Relaxed point defects in Pd4CaAl (P4/mmm)

Each is one defect in a periodic cell, named by the atoms that it adds and removes. Nearby atoms may have rearranged, and its site needn't be the most stable one. Unless it was free, the lattice is the bulk crystal's, which may come from another functional.

One interstitial B atom (Al10BCa10Pd40), relaxed in r2SCAN with the lattice free:
61
Lattice="8.2651 -4.1325 0 4.1325 8.2651 0 0 0 11.4023" pbc="T T T"
Pd 8.212 -2.06 0.006
Pd 4.163 -2.05 0.006
Pd 2.082 -0.053 0.006
Pd 6.21 0.011 0.006
Pd 10.339 0.075 0.006
B 2.078 2.077 0.006
Pd 4.208 2.081 0.006
Pd 8.257 2.071 0.006
Pd 10.349 4.124 0.006
Pd 6.205 4.163 0.006
Pd 4.144 6.21 0.006
Ca 4.178 -0.017 2.011
Ca 8.243 0.039 2.011
Ca 8.277 4.143 1.978
Ca 12.382 4.11 2.011
Ca 4.172 4.177 2.011
Pd 6.227 -2.065 2.077
Pd 2.078 2.077 2.133
Pd 6.194 2.087 2.077
Pd 10.333 2.061 2.077
Pd 6.221 6.226 2.077
Pd 4.146 -2.061 4.181
Pd 8.274 -2.055 4.181
Pd 2.078 0.008 4.181
Pd 6.21 0.011 4.19
Pd 4.147 2.077 4.181
Pd 8.275 2.082 4.181
Pd 2.078 4.146 4.181
Pd 6.216 4.145 4.181
Pd 10.338 4.142 4.181
Pd 4.144 6.21 4.19
Al 6.209 -2.058 5.707
Al 0.008 0.013 5.707
Al 4.142 0.007 5.707
Al 8.279 0.015 5.707
Al 2.078 2.077 5.707
Al 6.212 2.08 5.707
Al 10.34 2.079 5.707
Al 4.148 4.141 5.707
Al 8.277 4.143 5.707
Al 6.213 6.208 5.707
Pd 4.146 -2.061 7.233
Pd 8.274 -2.055 7.233
Pd 2.078 0.008 7.233
Pd 6.21 0.011 7.224
Pd 4.147 2.077 7.233
Pd 8.275 2.082 7.233
Pd 2.078 4.146 7.233
Pd 6.216 4.145 7.233
Pd 10.338 4.142 7.233
Pd 4.144 6.21 7.224
Pd 6.227 -2.065 9.337
Pd 2.078 2.077 9.281
Pd 6.194 2.087 9.337
Pd 10.333 2.061 9.337
Pd 6.221 6.226 9.337
Ca 4.178 -0.017 9.403
Ca 8.243 0.039 9.403
Ca 8.277 4.143 9.436
Ca 12.382 4.11 9.403
Ca 4.172 4.177 9.403
